Relaxed structures from a DFT study of an adlayer of atomic N on Ru(10-15)

They can include metastable forms and reference structures, such as a clean host or a free molecule. Learned potentials proposed many of the starting structures, and made any amorphous part.

A slab (N12Ru80), relaxed in rev-vdW-DF2 with the first 40 atoms held:
92
Lattice="12.5651 0 0 -1.1695 10.7792 0 0 0 22.5" pbc="T T F"
Ru 6.883 0.747 6
Ru 6.591 3.442 6
Ru 6.299 6.136 6
Ru 6.006 8.831 6
Ru 0.308 0.034 6.134
Ru 0.016 2.728 6.134
Ru -0.276 5.423 6.134
Ru -0.569 8.118 6.134
Ru 4.544 1.856 6.804
Ru 4.252 4.551 6.804
Ru 3.96 7.246 6.804
Ru 3.667 9.941 6.804
Ru 10.535 1.143 6.937
Ru 10.242 3.838 6.937
Ru 9.95 6.533 6.937
Ru 9.657 9.227 6.937
Ru 2.498 0.271 7.607
Ru 2.205 2.966 7.607
Ru 1.913 5.661 7.607
Ru 1.621 8.355 7.607
Ru 8.196 2.252 7.741
Ru 7.903 4.947 7.741
Ru 7.611 7.642 7.741
Ru 7.318 10.337 7.741
Ru 0.159 1.381 8.411
Ru -0.134 4.075 8.411
Ru -0.426 6.77 8.411
Ru -0.718 9.465 8.411
Ru 6.149 0.667 8.544
Ru 5.857 3.362 8.544
Ru 5.564 6.057 8.544
Ru 5.272 8.752 8.544
Ru 10.385 2.49 9.214
Ru 10.092 5.185 9.214
Ru 9.8 7.88 9.214
Ru 9.508 10.574 9.214
Ru 3.81 1.777 9.348
Ru 3.518 4.471 9.348
Ru 3.225 7.166 9.348
Ru 2.933 9.861 9.348
Ru 8.316 0.912 10.003
Ru 8.051 3.605 10.035
Ru 7.733 6.289 9.995
Ru 7.441 8.993 9.992
Ru 1.761 0.198 10.143
Ru 1.498 2.873 10.135
Ru 1.187 5.601 10.128
Ru 0.904 8.277 10.149
Ru 6.017 1.974 10.847
Ru 5.747 4.728 10.803
Ru 5.156 10.123 10.801
Ru 12.013 1.3 10.912
Ru 11.682 3.994 10.896
Ru 11.426 6.686 10.911
Ru 5.422 7.361 10.85
Ru 11.06 9.377 10.938
Ru 3.952 0.427 11.697
Ru 3.662 3.091 11.683
Ru 3.36 5.829 11.704
Ru 9.056 7.872 11.668
Ru 3.082 8.494 11.684
Ru 8.807 10.44 11.661
Ru 9.684 2.458 11.787
Ru 9.434 5.093 11.763
Ru 1.658 1.56 12.396
Ru 1.334 4.223 12.355
Ru 1.071 6.916 12.397
Ru 6.756 8.864 12.539
Ru 0.72 9.608 12.519
Ru 7.339 3.476 12.559
Ru 7.73 0.849 12.677
Ru 7.13 6.257 12.66
N 9.813 0.934 13.083
N 9.184 6.613 13.094
Ru 11.842 2.733 13.174
N 3.066 4.475 13.169
Ru 11.584 5.245 13.18
N 2.52 9.866 13.152
Ru 11.122 7.952 13.252
Ru 10.848 10.763 13.257
Ru 5.358 1.906 13.393
N 10.197 3.828 13.371
Ru 5.032 4.643 13.405
Ru 4.766 7.299 13.395
Ru 4.468 10.033 13.416
N 0.538 1.523 13.909
N 6.912 4.793 13.89
N -0.023 6.698 13.913
N 6.356 10.156 13.898
N -0.543 9.458 13.961
N 4.927 3.004 14.627
N 4.356 8.395 14.639

A slab (N12Ru80), relaxed in rev-vdW-DF2 with the first 40 atoms held:
92
Lattice="12.5651 0 0 -1.1695 10.7792 0 0 0 22.5" pbc="T T F"
Ru 6.883 0.747 6
Ru 6.591 3.442 6
Ru 6.299 6.136 6
Ru 6.006 8.831 6
Ru 0.308 0.034 6.134
Ru 0.016 2.728 6.134
Ru -0.276 5.423 6.134
Ru -0.569 8.118 6.134
Ru 4.544 1.856 6.804
Ru 4.252 4.551 6.804
Ru 3.96 7.246 6.804
Ru 3.667 9.941 6.804
Ru 10.535 1.143 6.937
Ru 10.242 3.838 6.937
Ru 9.95 6.533 6.937
Ru 9.657 9.227 6.937
Ru 2.498 0.271 7.607
Ru 2.205 2.966 7.607
Ru 1.913 5.661 7.607
Ru 1.621 8.355 7.607
Ru 8.196 2.252 7.741
Ru 7.903 4.947 7.741
Ru 7.611 7.642 7.741
Ru 7.318 10.337 7.741
Ru 0.159 1.381 8.411
Ru -0.134 4.075 8.411
Ru -0.426 6.77 8.411
Ru -0.718 9.465 8.411
Ru 6.149 0.667 8.544
Ru 5.857 3.362 8.544
Ru 5.564 6.057 8.544
Ru 5.272 8.752 8.544
Ru 10.385 2.49 9.214
Ru 10.092 5.185 9.214
Ru 9.8 7.88 9.214
Ru 9.508 10.574 9.214
Ru 3.81 1.777 9.348
Ru 3.518 4.471 9.348
Ru 3.225 7.166 9.348
Ru 2.933 9.861 9.348
Ru 8.333 0.904 10.01
Ru 8.052 3.597 10.017
Ru 7.736 6.29 10.033
Ru 7.466 8.993 10.044
Ru 1.768 0.169 10.144
Ru 1.473 2.911 10.143
Ru 1.18 5.551 10.148
Ru 0.883 8.304 10.146
Ru 5.995 2.014 10.8
Ru 5.748 4.714 10.796
Ru 5.46 7.403 10.828
Ru 5.152 10.108 10.796
Ru 12.01 1.303 10.894
Ru 11.685 3.995 10.905
Ru 11.414 6.69 10.894
Ru 11.092 9.382 10.909
Ru 3.953 0.487 11.703
Ru 3.667 3.065 11.7
Ru 9.393 5.108 11.701
Ru 3.371 5.848 11.699
Ru 9.104 7.798 11.712
Ru 3.075 8.485 11.703
Ru 8.797 10.515 11.726
Ru 9.652 2.395 11.751
Ru 1.654 1.542 12.388
Ru 1.044 6.927 12.415
Ru 1.333 4.234 12.543
Ru 0.741 9.624 12.54
Ru 7.609 0.91 12.562
Ru 7.347 3.448 12.56
Ru 6.814 8.935 12.643
Ru 7.133 6.214 12.709
Ru 12.096 0.007 13.166
N 3.477 1.74 13.208
Ru 11.808 2.589 13.163
N 3.15 4.427 13.165
Ru 11.489 5.398 13.164
N 9.773 6.507 13.234
N 2.804 7.119 13.226
Ru 11.212 7.961 13.172
N 2.552 9.826 13.17
N 10.447 1.137 13.271
Ru 5.084 4.608 13.312
Ru 4.484 10.044 13.316
Ru 4.789 7.344 13.354
Ru 5.394 1.957 13.841
N 6.906 4.687 13.935
N 6.294 10.355 13.905
N 0.056 4.103 13.988
N 6.554 7.549 14.019
N -0.531 9.472 13.991
N 5.761 1.972 15.415

A slab (N12Ru80), relaxed in rev-vdW-DF2 with the first 40 atoms held:
92
Lattice="12.5651 0 0 -1.1695 10.7792 0 0 0 22.5" pbc="T T F"
Ru 6.883 0.747 6
Ru 6.591 3.442 6
Ru 6.299 6.136 6
Ru 6.006 8.831 6
Ru 0.308 0.034 6.134
Ru 0.016 2.728 6.134
Ru -0.276 5.423 6.134
Ru -0.569 8.118 6.134
Ru 4.544 1.856 6.804
Ru 4.252 4.551 6.804
Ru 3.96 7.246 6.804
Ru 3.667 9.941 6.804
Ru 10.535 1.143 6.937
Ru 10.242 3.838 6.937
Ru 9.95 6.533 6.937
Ru 9.657 9.227 6.937
Ru 2.498 0.271 7.607
Ru 2.205 2.966 7.607
Ru 1.913 5.661 7.607
Ru 1.621 8.355 7.607
Ru 8.196 2.252 7.741
Ru 7.903 4.947 7.741
Ru 7.611 7.642 7.741
Ru 7.318 10.337 7.741
Ru 0.159 1.381 8.411
Ru -0.134 4.075 8.411
Ru -0.426 6.77 8.411
Ru -0.718 9.465 8.411
Ru 6.149 0.667 8.544
Ru 5.857 3.362 8.544
Ru 5.564 6.057 8.544
Ru 5.272 8.752 8.544
Ru 10.385 2.49 9.214
Ru 10.092 5.185 9.214
Ru 9.8 7.88 9.214
Ru 9.508 10.574 9.214
Ru 3.81 1.777 9.348
Ru 3.518 4.471 9.348
Ru 3.225 7.166 9.348
Ru 2.933 9.861 9.348
Ru 8.317 0.914 10
Ru 8.049 3.602 10.032
Ru 7.735 6.291 9.991
Ru 7.442 8.991 9.999
Ru 1.761 0.195 10.149
Ru 1.495 2.875 10.132
Ru 1.193 5.596 10.134
Ru 0.895 8.272 10.142
Ru 5.745 4.719 10.827
Ru 5.415 7.374 10.845
Ru 5.16 10.118 10.782
Ru 12.01 1.301 10.914
Ru 6.012 1.987 10.852
Ru 11.675 3.993 10.884
Ru 11.427 6.687 10.912
Ru 11.066 9.38 10.939
Ru 3.931 0.433 11.694
Ru 3.685 3.091 11.668
Ru 3.383 5.85 11.673
Ru 9.064 7.875 11.67
Ru 3.064 8.5 11.704
Ru 8.812 10.447 11.662
Ru 9.681 2.462 11.789
Ru 9.427 5.093 11.757
Ru 1.659 1.562 12.396
Ru 1.32 4.227 12.355
Ru 1.076 6.912 12.397
Ru 0.737 9.617 12.512
Ru 7.337 3.477 12.562
Ru 7.135 6.269 12.635
Ru 6.755 8.862 12.563
Ru 7.73 0.837 12.677
N 9.78 0.937 13.083
N 3.044 4.417 13.112
N 9.137 6.592 13.08
Ru 11.85 2.735 13.173
Ru 11.588 5.248 13.174
N 2.562 9.824 13.181
Ru 11.144 7.967 13.254
Ru 4.49 10.037 13.314
Ru 10.86 10.766 13.256
Ru 5.348 1.923 13.404
N 10.206 3.83 13.369
Ru 4.759 7.32 13.394
Ru 4.987 4.636 13.558
N 0.546 1.526 13.913
N 6.935 4.769 13.862
N -0.019 6.701 13.913
N 6.305 10.128 13.92
N -0.526 9.471 13.96
N 4.907 2.956 14.691
N 4.593 6.237 14.713

A slab (N12Ru80), relaxed in rev-vdW-DF2 with the first 40 atoms held:
92
Lattice="12.5651 0 0 -1.1695 10.7792 0 0 0 22.5" pbc="T T F"
Ru 6.883 0.747 6
Ru 6.591 3.442 6
Ru 6.299 6.136 6
Ru 6.006 8.831 6
Ru 0.308 0.034 6.134
Ru 0.016 2.728 6.134
Ru -0.276 5.423 6.134
Ru -0.569 8.118 6.134
Ru 4.544 1.856 6.804
Ru 4.252 4.551 6.804
Ru 3.96 7.246 6.804
Ru 3.667 9.941 6.804
Ru 10.535 1.143 6.937
Ru 10.242 3.838 6.937
Ru 9.95 6.533 6.937
Ru 9.657 9.227 6.937
Ru 2.498 0.271 7.607
Ru 2.205 2.966 7.607
Ru 1.913 5.661 7.607
Ru 1.621 8.355 7.607
Ru 8.196 2.252 7.741
Ru 7.903 4.947 7.741
Ru 7.611 7.642 7.741
Ru 7.318 10.337 7.741
Ru 0.159 1.381 8.411
Ru -0.134 4.075 8.411
Ru -0.426 6.77 8.411
Ru -0.718 9.465 8.411
Ru 6.149 0.667 8.544
Ru 5.857 3.362 8.544
Ru 5.564 6.057 8.544
Ru 5.272 8.752 8.544
Ru 10.385 2.49 9.214
Ru 10.092 5.185 9.214
Ru 9.8 7.88 9.214
Ru 9.508 10.574 9.214
Ru 3.81 1.777 9.348
Ru 3.518 4.471 9.348
Ru 3.225 7.166 9.348
Ru 2.933 9.861 9.348
Ru 8.297 0.904 9.968
Ru 8.027 3.6 9.954
Ru 7.729 6.289 9.977
Ru 7.45 8.988 9.998
Ru 1.771 0.202 10.142
Ru 1.47 2.88 10.148
Ru 1.203 5.581 10.126
Ru 0.916 8.279 10.14
Ru 6.064 2.02 10.81
Ru 5.701 4.696 10.832
Ru 5.399 7.409 10.816
Ru 5.135 10.141 10.821
Ru 11.984 1.302 10.909
Ru 11.427 6.702 10.902
Ru 11.675 3.989 10.954
Ru 11.095 9.388 10.966
Ru 3.326 5.793 11.586
Ru 3.933 0.459 11.653
Ru 9.655 2.481 11.704
Ru 3.632 3.125 11.674
Ru 9.102 7.807 11.721
Ru 3.025 8.512 11.697
Ru 8.81 10.447 11.7
Ru 9.331 5.099 11.762
Ru 1.346 4.258 12.369
Ru 1.097 6.912 12.371
Ru 0.744 9.619 12.385
Ru 1.696 1.547 12.505
Ru 7.051 6.185 12.518
Ru 6.768 8.971 12.496
Ru 7.371 3.579 12.57
Ru 7.85 0.804 12.756
N 9.899 1.082 13.07
N 9.68 6.515 13.141
N 3.565 1.757 13.167
Ru 11.771 2.647 13.241
Ru 11.5 5.359 13.211
Ru 11.232 8.01 13.225
Ru 10.896 10.724 13.246
Ru 4.464 10.123 13.367
Ru 5.478 1.964 13.492
Ru 4.976 4.575 13.464
Ru 4.581 7.307 13.504
N 6.493 7.573 13.716
N 3.261 8.73 13.691
N 0.248 4.12 13.899
N 0.049 6.808 13.92
N -0.34 9.509 13.921
N 0.481 1.417 13.983
N 6.43 3.535 14.218
N 6.695 0.646 14.296
N 4.167 5.804 14.484

A slab (N16Ru80), relaxed in rev-vdW-DF2 with the first 40 atoms held:
96
Lattice="12.5651 0 0 -1.1695 10.7792 0 0 0 22.5" pbc="T T F"
Ru 6.883 0.747 6
Ru 6.591 3.442 6
Ru 6.299 6.136 6
Ru 6.006 8.831 6
Ru 0.308 0.034 6.134
Ru 0.016 2.728 6.134
Ru -0.276 5.423 6.134
Ru -0.569 8.118 6.134
Ru 4.544 1.856 6.804
Ru 4.252 4.551 6.804
Ru 3.96 7.246 6.804
Ru 3.667 9.941 6.804
Ru 10.535 1.143 6.937
Ru 10.242 3.838 6.937
Ru 9.95 6.533 6.937
Ru 9.657 9.227 6.937
Ru 2.498 0.271 7.607
Ru 2.205 2.966 7.607
Ru 1.913 5.661 7.607
Ru 1.621 8.355 7.607
Ru 8.196 2.252 7.741
Ru 7.903 4.947 7.741
Ru 7.611 7.642 7.741
Ru 7.318 10.337 7.741
Ru 0.159 1.381 8.411
Ru -0.134 4.075 8.411
Ru -0.426 6.77 8.411
Ru -0.718 9.465 8.411
Ru 6.149 0.667 8.544
Ru 5.857 3.362 8.544
Ru 5.564 6.057 8.544
Ru 5.272 8.752 8.544
Ru 10.385 2.49 9.214
Ru 10.092 5.185 9.214
Ru 9.8 7.88 9.214
Ru 9.508 10.574 9.214
Ru 3.81 1.777 9.348
Ru 3.518 4.471 9.348
Ru 3.225 7.166 9.348
Ru 2.933 9.861 9.348
Ru 8.305 0.875 9.988
Ru 8.006 3.621 9.983
Ru 7.713 6.269 9.998
Ru 7.418 9.006 9.998
Ru 0.891 8.282 10.15
Ru 1.769 0.19 10.166
Ru 1.482 2.893 10.156
Ru 1.174 5.571 10.162
Ru 5.735 4.709 10.806
Ru 5.454 7.402 10.828
Ru 5.146 10.11 10.805
Ru 11.975 1.331 10.916
Ru 6.038 2.013 10.851
Ru 11.685 3.964 10.911
Ru 11.378 6.714 10.911
Ru 11.094 9.352 10.908
Ru 9.646 2.414 11.631
Ru 3.987 0.476 11.72
Ru 3.691 3.077 11.713
Ru 9.423 5.116 11.739
Ru 3.371 5.843 11.722
Ru 9.072 7.804 11.653
Ru 3.086 8.487 11.716
Ru 8.842 10.513 11.745
Ru 1.69 1.568 12.505
Ru 1.057 6.96 12.53
Ru 0.767 9.586 12.542
Ru 1.335 4.177 12.557
Ru 7.715 0.878 12.705
Ru 7.424 3.496 12.699
Ru 7.182 6.236 12.834
Ru 6.891 8.929 12.831
N 9.759 1.139 13.131
N 9.461 3.694 13.119
N 9.253 6.501 13.146
N 8.971 9.117 13.142
N 3.578 1.751 13.203
N 3.181 4.423 13.162
Ru 11.532 5.328 13.245
N 2.9 7.131 13.226
N 2.605 9.835 13.16
Ru 10.97 10.717 13.23
Ru 5.137 4.618 13.329
Ru 4.556 10.066 13.334
Ru 11.498 2.573 13.388
Ru 4.872 7.346 13.363
Ru 10.92 7.985 13.416
N 0.424 1.466 13.941
Ru 5.482 1.959 13.885
N 0.108 4.008 13.99
N -0.177 6.848 13.979
N -0.444 9.403 13.985
N 6.868 4.716 14.1
N 6.267 10.347 14.104
N 6.536 7.529 14.213
N 5.783 1.995 15.47

A slab (N16Ru80), relaxed in rev-vdW-DF2 with the first 40 atoms held:
96
Lattice="12.5651 0 0 -1.1695 10.7792 0 0 0 22.5" pbc="T T F"
Ru 6.883 0.747 6
Ru 6.591 3.442 6
Ru 6.299 6.136 6
Ru 6.006 8.831 6
Ru 0.308 0.034 6.134
Ru 0.016 2.728 6.134
Ru -0.276 5.423 6.134
Ru -0.569 8.118 6.134
Ru 4.544 1.856 6.804
Ru 4.252 4.551 6.804
Ru 3.96 7.246 6.804
Ru 3.667 9.941 6.804
Ru 10.535 1.143 6.937
Ru 10.242 3.838 6.937
Ru 9.95 6.533 6.937
Ru 9.657 9.227 6.937
Ru 2.498 0.271 7.607
Ru 2.205 2.966 7.607
Ru 1.913 5.661 7.607
Ru 1.621 8.355 7.607
Ru 8.196 2.252 7.741
Ru 7.903 4.947 7.741
Ru 7.611 7.642 7.741
Ru 7.318 10.337 7.741
Ru 0.159 1.381 8.411
Ru -0.134 4.075 8.411
Ru -0.426 6.77 8.411
Ru -0.718 9.465 8.411
Ru 6.149 0.667 8.544
Ru 5.857 3.362 8.544
Ru 5.564 6.057 8.544
Ru 5.272 8.752 8.544
Ru 10.385 2.49 9.214
Ru 10.092 5.185 9.214
Ru 9.8 7.88 9.214
Ru 9.508 10.574 9.214
Ru 3.81 1.777 9.348
Ru 3.518 4.471 9.348
Ru 3.225 7.166 9.348
Ru 2.933 9.861 9.348
Ru 8.325 0.897 10.007
Ru 8.024 3.602 9.994
Ru 7.724 6.266 9.992
Ru 7.431 9.007 9.993
Ru 1.765 0.177 10.158
Ru 1.487 2.899 10.151
Ru 1.177 5.57 10.167
Ru 0.891 8.287 10.155
Ru 6.005 2.006 10.802
Ru 5.724 4.719 10.804
Ru 5.152 10.102 10.802
Ru 11.982 1.321 10.891
Ru 11.699 3.983 10.919
Ru 11.383 6.712 10.921
Ru 5.459 7.408 10.85
Ru 11.099 9.361 10.916
Ru 9.064 7.801 11.65
Ru 3.968 0.481 11.697
Ru 3.709 3.075 11.699
Ru 3.405 5.874 11.7
Ru 3.12 8.458 11.695
Ru 9.68 2.365 11.75
Ru 9.409 5.106 11.758
Ru 8.832 10.544 11.777
Ru 1.716 1.553 12.51
Ru 1.355 4.223 12.543
Ru 1.117 6.958 12.512
Ru 7.583 0.889 12.593
Ru 0.737 9.573 12.552
Ru 7.365 3.488 12.67
Ru 7.116 6.266 12.7
Ru 6.815 8.918 12.67
N 9.252 3.686 13.12
N 3.18 4.437 13.133
N 9.176 6.507 13.137
N 8.798 9.085 13.107
N 2.567 9.808 13.133
N 10.346 1.121 13.248
N 3.576 1.748 13.199
Ru 11.819 2.612 13.244
Ru 11.577 5.331 13.221
N 2.991 7.139 13.201
Ru 10.98 10.77 13.24
Ru 5.109 4.664 13.334
Ru 4.492 10.025 13.33
Ru 10.982 7.99 13.368
Ru 5.452 1.968 13.877
Ru 4.885 7.357 13.88
N 6.279 10.307 13.938
N 0.596 1.431 14.04
N 6.863 4.87 14.015
N -0.141 6.867 13.954
N -0.455 9.434 14.014
N 0.205 4.096 14.058
N 5.791 2.018 15.456
N 5.204 7.412 15.463

A slab (N16Ru80), relaxed in rev-vdW-DF2 with the first 40 atoms held:
96
Lattice="12.5651 0 0 -1.1695 10.7792 0 0 0 22.5" pbc="T T F"
Ru 6.883 0.747 6
Ru 6.591 3.442 6
Ru 6.299 6.136 6
Ru 6.006 8.831 6
Ru 0.308 0.034 6.134
Ru 0.016 2.728 6.134
Ru -0.276 5.423 6.134
Ru -0.569 8.118 6.134
Ru 4.544 1.856 6.804
Ru 4.252 4.551 6.804
Ru 3.96 7.246 6.804
Ru 3.667 9.941 6.804
Ru 10.535 1.143 6.937
Ru 10.242 3.838 6.937
Ru 9.95 6.533 6.937
Ru 9.657 9.227 6.937
Ru 2.498 0.271 7.607
Ru 2.205 2.966 7.607
Ru 1.913 5.661 7.607
Ru 1.621 8.355 7.607
Ru 8.196 2.252 7.741
Ru 7.903 4.947 7.741
Ru 7.611 7.642 7.741
Ru 7.318 10.337 7.741
Ru 0.159 1.381 8.411
Ru -0.134 4.075 8.411
Ru -0.426 6.77 8.411
Ru -0.718 9.465 8.411
Ru 6.149 0.667 8.544
Ru 5.857 3.362 8.544
Ru 5.564 6.057 8.544
Ru 5.272 8.752 8.544
Ru 10.385 2.49 9.214
Ru 10.092 5.185 9.214
Ru 9.8 7.88 9.214
Ru 9.508 10.574 9.214
Ru 3.81 1.777 9.348
Ru 3.518 4.471 9.348
Ru 3.225 7.166 9.348
Ru 2.933 9.861 9.348
Ru 8.322 0.897 10
Ru 8.036 3.602 10.011
Ru 7.737 6.286 10
Ru 7.451 8.992 10.011
Ru 1.481 2.877 10.149
Ru 0.896 8.267 10.149
Ru 1.767 0.206 10.155
Ru 1.182 5.596 10.155
Ru 6.015 2.008 10.797
Ru 5.727 4.71 10.806
Ru 5.43 7.397 10.796
Ru 5.142 10.1 10.806
Ru 12.003 1.302 10.913
Ru 11.683 3.991 10.886
Ru 11.419 6.691 10.913
Ru 11.098 9.38 10.886
Ru 3.988 0.48 11.696
Ru 3.699 3.08 11.689
Ru 3.403 5.87 11.696
Ru 3.114 8.47 11.69
Ru 9.677 2.458 11.768
Ru 9.417 5.079 11.792
Ru 9.092 7.848 11.768
Ru 8.832 10.469 11.791
Ru 1.7 1.551 12.525
Ru 1.378 4.235 12.525
Ru 1.115 6.941 12.526
Ru 0.792 9.625 12.526
Ru 7.298 3.445 12.594
Ru 6.714 8.834 12.594
Ru 7.637 0.839 12.655
Ru 7.052 6.229 12.655
N 9.493 1.064 13.111
N 3.174 4.44 13.149
N 8.909 6.454 13.112
N 2.589 9.829 13.149
N 3.561 1.755 13.192
Ru 11.844 2.671 13.218
Ru 11.585 5.335 13.221
N 2.976 7.145 13.192
Ru 11.259 8.06 13.218
Ru 11 10.724 13.221
N 10.081 3.827 13.253
Ru 5.083 4.629 13.347
N 9.496 9.217 13.253
Ru 4.499 10.018 13.348
Ru 5.44 1.933 13.877
N 6.888 4.718 13.947
Ru 4.856 7.323 13.877
N 6.304 10.108 13.947
N 0.516 1.426 14.041
N -0.069 6.816 14.041
N 0.294 4.117 14.063
N -0.291 9.507 14.063
N 5.78 1.948 15.457
N 5.195 7.338 15.457

A slab (N16Ru80), relaxed in rev-vdW-DF2 with the first 40 atoms held:
96
Lattice="12.5651 0 0 -1.1695 10.7792 0 0 0 22.5" pbc="T T F"
Ru 6.883 0.747 6
Ru 6.591 3.442 6
Ru 6.299 6.136 6
Ru 6.006 8.831 6
Ru 0.308 0.034 6.134
Ru 0.016 2.728 6.134
Ru -0.276 5.423 6.134
Ru -0.569 8.118 6.134
Ru 4.544 1.856 6.804
Ru 4.252 4.551 6.804
Ru 3.96 7.246 6.804
Ru 3.667 9.941 6.804
Ru 10.535 1.143 6.937
Ru 10.242 3.838 6.937
Ru 9.95 6.533 6.937
Ru 9.657 9.227 6.937
Ru 2.498 0.271 7.607
Ru 2.205 2.966 7.607
Ru 1.913 5.661 7.607
Ru 1.621 8.355 7.607
Ru 8.196 2.252 7.741
Ru 7.903 4.947 7.741
Ru 7.611 7.642 7.741
Ru 7.318 10.337 7.741
Ru 0.159 1.381 8.411
Ru -0.134 4.075 8.411
Ru -0.426 6.77 8.411
Ru -0.718 9.465 8.411
Ru 6.149 0.667 8.544
Ru 5.857 3.362 8.544
Ru 5.564 6.057 8.544
Ru 5.272 8.752 8.544
Ru 10.385 2.49 9.214
Ru 10.092 5.185 9.214
Ru 9.8 7.88 9.214
Ru 9.508 10.574 9.214
Ru 3.81 1.777 9.348
Ru 3.518 4.471 9.348
Ru 3.225 7.166 9.348
Ru 2.933 9.861 9.348
Ru 8.322 0.891 9.983
Ru 8.034 3.6 10.007
Ru 7.749 6.304 9.989
Ru 7.441 8.984 9.956
Ru 1.753 0.198 10.149
Ru 1.471 2.875 10.13
Ru 1.198 5.567 10.128
Ru 0.898 8.295 10.132
Ru 6.011 2.026 10.818
Ru 5.737 4.699 10.8
Ru 11.978 1.295 10.912
Ru 11.677 3.997 10.882
Ru 11.403 6.696 10.915
Ru 5.395 7.417 10.873
Ru 11.107 9.393 10.913
Ru 5.167 10.115 10.862
Ru 3.357 5.825 11.64
Ru 4.011 0.453 11.712
Ru 9.711 2.458 11.744
Ru 3.741 3.095 11.693
Ru 3.077 8.485 11.678
Ru 8.806 10.49 11.712
Ru 9.422 5.128 11.793
Ru 9.087 7.76 11.752
Ru 1.084 6.926 12.371
Ru 1.633 1.551 12.541
Ru 1.322 4.244 12.506
Ru 0.776 9.607 12.498
Ru 7.361 3.575 12.649
Ru 7.052 6.226 12.582
Ru 7.717 0.915 12.657
Ru 6.801 8.939 12.702
N 9.661 1.034 13.103
N 3.118 4.423 13.079
N 8.653 9.113 13.107
N 2.628 9.755 13.101
N 3.432 1.75 13.159
N 9.966 3.795 13.217
N 9.715 6.543 13.241
Ru 11.232 7.997 13.243
Ru 10.951 10.733 13.245
Ru 11.807 2.687 13.254
Ru 11.519 5.353 13.27
Ru 5.024 4.7 13.485
Ru 5.382 1.899 13.622
Ru 4.698 7.339 13.588
Ru 4.453 10.027 13.746
N 0.088 6.822 13.926
N 0.466 1.44 14.049
N 7.272 2.2 13.994
N 6.898 4.957 13.952
N -0.393 9.482 14.014
N 0.242 4.145 14.072
N 5.776 8.753 14.288
N 4.394 6.072 14.723
N 5.345 0.549 14.92

A slab (N20Ru80), relaxed in rev-vdW-DF2 with the first 40 atoms held:
100
Lattice="12.5651 0 0 -1.1695 10.7792 0 0 0 22.5" pbc="T T F"
Ru 6.883 0.747 6
Ru 6.591 3.442 6
Ru 6.299 6.136 6
Ru 6.006 8.831 6
Ru 0.308 0.034 6.134
Ru 0.016 2.728 6.134
Ru -0.276 5.423 6.134
Ru -0.569 8.118 6.134
Ru 4.544 1.856 6.804
Ru 4.252 4.551 6.804
Ru 3.96 7.246 6.804
Ru 3.667 9.941 6.804
Ru 10.535 1.143 6.937
Ru 10.242 3.838 6.937
Ru 9.95 6.533 6.937
Ru 9.657 9.227 6.937
Ru 2.498 0.271 7.607
Ru 2.205 2.966 7.607
Ru 1.913 5.661 7.607
Ru 1.621 8.355 7.607
Ru 8.196 2.252 7.741
Ru 7.903 4.947 7.741
Ru 7.611 7.642 7.741
Ru 7.318 10.337 7.741
Ru 0.159 1.381 8.411
Ru -0.134 4.075 8.411
Ru -0.426 6.77 8.411
Ru -0.718 9.465 8.411
Ru 6.149 0.667 8.544
Ru 5.857 3.362 8.544
Ru 5.564 6.057 8.544
Ru 5.272 8.752 8.544
Ru 10.385 2.49 9.214
Ru 10.092 5.185 9.214
Ru 9.8 7.88 9.214
Ru 9.508 10.574 9.214
Ru 3.81 1.777 9.348
Ru 3.518 4.471 9.348
Ru 3.225 7.166 9.348
Ru 2.933 9.861 9.348
Ru 8.32 0.892 10.037
Ru 8.036 3.579 9.995
Ru 7.723 6.298 9.978
Ru 7.459 8.981 9.995
Ru 1.77 0.195 10.148
Ru 1.469 2.899 10.117
Ru 1.172 5.559 10.136
Ru 0.894 8.318 10.145
Ru 6.016 2.012 10.811
Ru 5.7 4.686 10.803
Ru 5.1 10.115 10.761
Ru 11.96 1.301 10.883
Ru 11.686 3.979 10.875
Ru 11.358 6.691 10.9
Ru 5.383 7.422 10.948
Ru 11.096 9.385 10.905
Ru 4.05 0.457 11.742
Ru 3.73 3.138 11.663
Ru 9.407 5.052 11.657
Ru 3.409 5.773 11.672
Ru 9.104 7.774 11.712
Ru 3.031 8.57 11.692
Ru 9.726 2.368 11.788
Ru 8.849 10.517 11.814
Ru 1.026 6.955 12.41
Ru 1.618 1.622 12.486
Ru 0.778 9.619 12.539
Ru 1.17 4.343 12.632
Ru 7.504 0.78 12.675
Ru 7.437 3.521 12.683
Ru 7.003 6.188 12.714
Ru 6.81 8.93 12.691
N 11.723 6.856 12.831
N 5.559 7.472 13.036
N 3.4 1.79 13.104
N 3.022 4.391 13.064
N 8.919 6.34 13.081
N 2.845 7.116 13.066
N 10.334 1.09 13.248
N 9.519 3.79 13.195
N 8.729 9.048 13.186
N 2.679 9.842 13.171
Ru 12.164 0.038 13.257
Ru 11.739 2.793 13.337
Ru 5.013 4.566 13.587
Ru 5.286 1.925 13.777
N 5.753 10.08 13.773
N -0.203 4.511 13.913
Ru 10.59 8.188 13.853
N -0.483 9.386 13.93
N 0.491 1.598 14.014
N 7.184 2.108 13.994
Ru 10.662 5.519 13.958
N 6.847 4.806 14.059
Ru 4.2 7.06 14.465
Ru 4.026 10.071 14.576
N 4.445 5.49 15.188
N 10.742 6.908 15.173
N 4.956 0.919 15.284
N 4.125 8.507 15.547
